Relaxed point defects in Hf3InN (Cmcm)

Each is one defect in a periodic cell, named by the atoms that it adds and removes. Nearby atoms may have rearranged, and its site needn't be the most stable one. Unless it was free, the lattice is the bulk crystal's, which may come from another functional.

Si in place of one Hf atom (Hf35In12N12Si), relaxed in r2SCAN:
60
Lattice="-9.9741 0 0 4.9871 5.876 9.0576 0 23.504 18.1152" pbc="T T T"
N -6.653 0.045 0.038
N -3.313 0.045 0.038
In -4.983 2.936 2.264
Hf -6.657 4.415 4.204
Hf -3.308 4.415 4.204
Hf 0.004 4.449 4.309
N -8.308 5.862 4.546
N -1.658 5.862 4.546
Hf -4.983 5.526 6.78
Hf -1.672 5.492 6.83
Hf 1.68 5.492 6.83
Hf 0.004 7.335 8.745
Hf -3.35 7.396 8.749
Hf 3.358 7.396 8.749
Si -4.984 9.8 9.049
N -4.983 5.911 9.069
Hf -8.28 10.341 9.366
Hf -1.685 10.341 9.366
In -3.393 8.845 11.336
In 3.402 8.845 11.336
Hf -6.571 12.048 11.277
Hf -3.395 12.048 11.277
Hf 0.004 12.152 11.324
In -8.254 14.636 11.326
In -4.983 14.626 11.284
In -1.712 14.636 11.326
Hf 0.004 16.202 13.217
Hf -6.645 16.203 13.265
Hf -3.32 16.203 13.265
N 0.004 11.728 13.558
N -8.309 17.622 13.616
N -4.983 17.64 13.63
N -1.657 17.622 13.616
Hf -4.983 13.187 13.894
Hf -1.681 13.157 13.868
Hf 1.69 13.157 13.869
In 0.004 14.627 15.674
In -3.329 14.709 15.839
In 3.337 14.709 15.839
Hf -4.983 17.212 15.87
Hf -1.626 17.155 15.899
Hf 1.634 17.155 15.899
In -8.38 20.616 15.894
In -1.586 20.616 15.894
Hf 0.004 18.807 17.828
Hf -6.587 19.179 17.78
Hf -3.379 19.179 17.78
N -4.983 17.672 18.105
N -1.883 17.79 18.096
N 1.892 17.79 18.096
Hf -8.299 22.129 18.448
Hf -1.667 22.129 18.448
Hf -4.983 22.098 18.501
Hf 0.004 23.898 20.427
Hf -6.678 23.986 20.402
Hf -3.287 23.985 20.402
Hf -4.983 24.932 22.984
Hf -1.666 24.944 23.03
Hf 1.674 24.944 23.029
In 0.004 26.537 24.91

Si in place of one In atom (Hf36In11N12Si), relaxed in r2SCAN:
60
Lattice="-9.9741 0 0 4.9871 5.876 9.0576 0 23.504 18.1152" pbc="T T T"
In -8.324 2.882 2.265
In -4.983 2.897 2.265
In -1.641 2.883 2.265
Hf -6.663 4.455 4.185
Hf -3.303 4.454 4.185
Hf 0.004 4.495 4.175
N -4.983 5.866 4.534
Hf -4.983 5.441 6.803
Hf -1.652 5.483 6.789
Hf 1.66 5.483 6.789
In -4.982 8.863 6.832
Hf -3.32 7.273 8.734
Hf 0.005 7.313 8.727
Hf 3.328 7.274 8.734
N 0.004 11.743 9.055
Hf -8.29 10.331 9.404
Hf -1.676 10.331 9.404
Hf -4.983 10.372 9.414
Hf 0.004 12.142 11.324
Hf -6.611 12.311 11.324
Hf -3.354 12.31 11.324
Si -4.984 14.641 11.324
In -8.399 14.659 11.324
In -1.567 14.659 11.324
Hf -6.611 16.119 13.173
Hf -3.354 16.119 13.173
Hf 0.004 16.194 13.293
N -3.325 11.79 13.575
N 3.333 11.789 13.576
N -8.296 17.607 13.586
N -4.983 17.596 13.574
N -1.67 17.608 13.587
Hf -1.645 13.193 13.935
Hf 1.653 13.193 13.936
Hf -4.983 13.276 13.851
Hf -4.983 17.195 15.844
In -3.301 14.73 15.856
In 3.309 14.73 15.857
Hf -1.652 17.237 15.858
Hf 1.66 17.237 15.858
Hf -3.333 19.07 17.77
Hf 3.342 19.07 17.77
Hf 0.004 19.153 17.855
N -1.654 17.666 18.129
N 1.663 17.666 18.129
N -6.657 23.483 18.118
N -3.309 23.483 18.118
N 0.004 23.472 18.13
Hf -4.983 22.07 18.413
Hf -1.625 21.995 18.531
Hf 1.633 21.995 18.532
Hf -6.653 23.89 20.381
Hf -3.313 23.89 20.381
Hf 0.004 23.892 20.381
Hf -4.983 24.942 22.976
Hf -1.658 24.903 22.97
Hf 1.666 24.902 22.97
In -3.302 26.481 24.906
In 0.004 26.49 24.872
In 3.31 26.481 24.905

Si in place of one N atom (Hf36In12N11Si), relaxed in r2SCAN:
60
Lattice="-9.9741 0 0 4.9871 5.876 9.0576 0 23.504 18.1152" pbc="T T T"
N -6.617 0 0
N -3.357 0 0
Si 0 0 0
In -8.307 2.898 2.267
In -4.987 2.91 2.258
In -1.667 2.898 2.267
Hf -6.666 4.442 4.182
Hf -3.308 4.442 4.182
Hf 0 4.415 4.192
Hf -4.987 5.434 6.604
Hf -1.618 5.462 6.766
Hf 1.618 5.462 6.766
In -4.987 8.815 6.803
Hf 0 7.323 8.714
Hf -3.13 7.436 8.695
Hf 3.13 7.436 8.695
N -6.661 11.752 9.058
N -3.313 11.752 9.058
N 0 11.752 9.058
Hf -8.307 10.308 9.379
Hf -4.987 10.325 9.418
Hf -1.667 10.308 9.379
Hf 0 12.128 11.305
Hf -6.637 12.185 11.315
Hf -3.337 12.185 11.315
In -8.372 14.618 11.367
In -1.602 14.618 11.367
Hf -6.671 16.181 13.256
Hf -3.303 16.181 13.256
Hf 0 16.211 13.281
N 0 11.775 13.514
N -3.326 11.748 13.568
N 3.326 11.748 13.568
N -8.313 17.632 13.605
N -1.661 17.632 13.605
N -4.987 17.605 13.659
Hf -4.987 13.17 13.892
Hf -1.684 13.199 13.917
Hf 1.684 13.199 13.917
In -3.385 14.762 15.805
In 3.385 14.762 15.805
Hf -1.65 17.195 15.858
Hf 1.65 17.195 15.858
Hf -4.987 17.252 15.868
Hf -3.32 19.072 17.793
Hf 0 19.055 17.755
Hf 3.32 19.072 17.793
Hf -8.117 21.944 18.478
Hf -1.858 21.944 18.478
Hf -4.987 22.057 18.458
In 0 20.565 20.37
Hf -6.605 23.918 20.407
Hf -3.369 23.918 20.407
Hf 0 23.946 20.568
Hf -1.679 24.938 22.991
Hf 1.679 24.938 22.991
Hf -4.987 24.965 22.98
In -3.32 26.482 24.905
In 0 26.47 24.915
In 3.32 26.482 24.905
